Relaxed structures: I4/mcm Ni2B(211) on Fm-3m Cu(100)

2 cells of Ni2B(211) on 8 of Cu(100), with [11-3] along [010]; the film is strained by −0.5% and −1.8% in the plane and +1.2% along its normal. The learned potential PET-MAD placed the film on the substrate, for up to three pairs of terminations. DFT then relaxed up to 6 Å on each side of the interface, with the rest of the substrate held and the rest of the film rigid, and the same atoms of each slab alone.

The interface (24 B, 56 Cu and 48 Ni atoms), relaxed in r2SCAN+rVV10:
128
Lattice="-5.0479 5.0479 0 -2.5239 -7.5718 0 0 0 35.84" pbc="T T F"
Cu -2.524 -5.049 6.529
Cu -5.048 -2.525 6.529
Cu -2.524 -2.525 6.529
Cu -5.048 -0.001 6.529
Cu -2.524 -0.001 6.529
Cu 0 -0.001 6.529
Cu -5.048 2.523 6.529
Cu -2.524 2.523 6.529
Cu -3.787 -3.787 8.247
Cu -1.263 -3.787 8.247
Cu -6.31 -1.263 8.247
Cu -3.787 -1.263 8.247
Cu -1.263 -1.263 8.247
Cu -3.787 1.261 8.247
Cu -1.263 1.261 8.247
Cu -3.787 3.784 8.247
Cu -2.523 -7.571 10.025
Cu -5.047 -5.047 10.025
Cu -2.523 -5.047 10.025
Cu -5.047 -2.523 10.025
Cu -2.523 -2.523 10.025
Cu -5.047 0.001 10.025
Cu -2.523 0.001 10.025
Cu -5.047 2.525 10.025
Cu -3.786 -3.786 11.779
Cu -1.262 -3.786 11.779
Cu -6.31 -1.262 11.779
Cu -3.786 -1.262 11.779
Cu -1.262 -1.262 11.779
Cu -3.786 1.262 11.779
Cu -1.262 1.262 11.779
Cu -3.786 3.786 11.779
Cu -2.522 -5.056 13.542
Cu -5.057 -2.527 13.534
Cu -5.026 0.014 13.539
Cu -5.037 2.535 13.547
Cu -2.541 2.505 13.54
Cu -2.513 -2.513 13.553
Cu -2.512 0.004 13.553
Cu -0.008 -0.008 13.555
Cu -3.831 -3.811 15.23
Cu -6.288 -1.269 15.273
Cu -3.772 -1.222 15.296
Cu -1.278 1.235 15.343
Cu -6.259 1.275 15.273
Cu -1.234 -1.252 15.369
Cu -3.763 1.286 15.382
Cu -3.809 3.763 15.36
Cu -2.583 -2.601 16.901
Cu -2.528 -5 16.961
Cu -5.058 0.009 17.043
Cu -5.006 -5.025 17.127
Cu -4.976 -2.53 17.067
Cu -7.474 -2.435 17.098
Cu -2.455 -0.072 17.256
Cu -5.207 2.51 17.346
B -5.897 -2.941 18.842
Ni -3.538 -5.946 18.908
B -4.528 0.861 18.858
Ni -1.512 -4.457 19.092
Ni -2.291 -2.015 19.058
Ni -4.867 -1.181 19.143
Ni -3.616 2.615 19.221
Ni -0.278 -0.726 19.253
Ni -4.011 -3.606 19.367
Ni -2.743 0.246 19.63
B -6.826 -1.464 19.67
B -5.57 2.296 19.671
B -2.934 -4.987 20.608
B -1.686 -1.174 20.779
Ni -5.786 -2.882 20.866
Ni -4.592 0.925 20.906
Ni -1.991 -3.243 21.155
Ni -3.689 -1.531 21.188
Ni -0.722 0.587 21.194
Ni -2.409 2.278 21.179
Ni -6.169 -0.631 21.496
Ni -4.909 3.179 21.53
B -3.982 -3.535 21.618
B -2.75 0.28 21.706
B -5.112 -2.025 22.666
B -3.848 1.766 22.671
Ni -2.956 -4.936 22.795
Ni -1.707 -1.154 22.84
Ni -5.438 -4.023 23.137
Ni -4.191 -0.243 23.146
Ni -7.118 -2.34 23.17
Ni -5.868 1.445 23.167
Ni -3.302 -2.704 23.483
Ni -2.031 1.1 23.491
B -6.195 -0.546 23.658
B -4.933 3.24 23.658
B -2.243 -4.116 24.634
B -0.98 -0.331 24.634
Ni -5.144 -1.967 24.795
Ni -3.882 1.819 24.795
Ni -2.581 -6.103 25.114
Ni -4.266 -4.42 25.13
Ni -1.319 -2.317 25.114
Ni -3.004 -0.634 25.13
Ni -5.478 0.279 25.463
Ni -4.216 4.065 25.463
B -3.331 -2.646 25.604
B -2.069 1.14 25.604
B -4.462 -1.13 26.628
B -3.199 2.656 26.628
Ni -2.272 -4.035 26.759
Ni -1.01 -0.25 26.759
Ni -4.76 -3.133 27.087
Ni -6.452 -1.439 27.094
Ni -3.498 0.653 27.087
Ni -5.19 2.347 27.094
Ni -3.895 -5.567 27.35
Ni -2.633 -1.781 27.35
B -5.518 0.321 27.585
B -4.256 4.107 27.585
Ni -4.463 -1.09 28.742
Ni -3.201 2.696 28.742
B -2.946 -6.935 28.759
B -1.684 -3.149 28.759
Ni -1.917 -5.212 29.072
Ni -3.607 -3.473 29.126
Ni -0.655 -1.426 29.072
Ni -2.345 0.313 29.126
Ni -6.201 -2.595 29.255
Ni -4.939 1.191 29.255
B -3.905 -5.475 29.366
B -2.643 -1.689 29.366

The strained slab of I4/mcm Ni2B(211) alone (24 B and 48 Ni atoms), relaxed in r2SCAN+rVV10:
72
Lattice="-5.0479 5.0479 0 -2.5239 -7.5718 0 0 0 24" pbc="T T F"
B -5.803 -2.955 6.78
B -4.541 0.831 6.781
Ni -3.504 -5.842 6.875
Ni -2.242 -2.055 6.875
Ni -4.832 -1.176 7.003
Ni -3.57 2.61 7.003
Ni -6.533 0.555 7.054
Ni -5.271 4.341 7.054
Ni -3.99 -3.565 7.407
B -6.767 -1.507 7.358
Ni -2.728 0.221 7.407
B -5.505 2.279 7.359
B -2.93 -4.985 8.556
B -1.668 -1.199 8.556
Ni -5.802 -2.863 8.781
Ni -4.54 0.923 8.781
Ni -1.988 -3.222 9.025
Ni -3.685 -1.518 9.039
Ni -0.726 0.563 9.025
Ni -2.423 2.268 9.039
Ni -6.173 -0.616 9.358
Ni -4.91 3.17 9.358
B -3.983 -3.525 9.523
B -2.722 0.26 9.523
B -5.111 -2.006 10.542
B -3.849 1.78 10.542
Ni -2.96 -4.942 10.674
Ni -1.698 -1.157 10.674
Ni -5.444 -4.021 11.008
Ni -7.126 -2.333 11.02
Ni -4.182 -0.235 11.008
Ni -5.864 1.453 11.02
Ni -3.298 -2.695 11.343
Ni -2.036 1.091 11.343
B -6.193 -0.54 11.515
B -4.931 3.246 11.515
B -2.24 -4.111 12.491
B -0.978 -0.325 12.491
Ni -5.142 -1.961 12.652
Ni -3.88 1.825 12.652
Ni -2.578 -6.097 12.971
Ni -4.263 -4.415 12.987
Ni -1.316 -2.311 12.971
Ni -3.001 -0.629 12.987
Ni -5.475 0.284 13.321
Ni -4.213 4.07 13.321
B -3.328 -2.641 13.461
B -2.066 1.145 13.461
B -4.459 -1.124 14.485
B -3.197 2.661 14.485
Ni -2.27 -4.03 14.615
Ni -1.008 -0.244 14.615
Ni -4.758 -3.128 14.944
Ni -3.496 0.658 14.944
Ni -6.45 -1.433 14.951
Ni -5.188 2.353 14.951
Ni -3.892 -5.561 15.207
Ni -2.63 -1.775 15.207
B -5.516 0.326 15.442
B -4.254 4.112 15.442
B -2.944 -6.93 16.616
B -1.682 -3.144 16.616
Ni -4.46 -1.085 16.599
Ni -3.198 2.701 16.599
Ni -1.914 -5.206 16.929
Ni -0.652 -1.42 16.929
Ni -3.604 -3.467 16.983
Ni -2.342 0.319 16.983
Ni -6.198 -2.589 17.112
Ni -4.936 1.196 17.112
B -3.903 -5.47 17.223
B -2.641 -1.684 17.223
